Relaxed crystal structures

Ag2F (P-3m1), relaxed in rev-vdW-DF2:
{"group": "P-3m1", "cell": {"a": 2.993, "c": 5.768}, "sites": [["Ag", "2d", "1/3", "2/3", 0.3077], ["F", "1a", 0, 0, 0]]}

Ta2C (P-3m1), relaxed in rev-vdW-DF2:
{"group": "P-3m1", "cell": {"a": 3.11, "c": 4.94}, "sites": [["Ta", "2d", "1/3", "2/3", 0.254], ["C", "1a", 0, 0, 0]]}
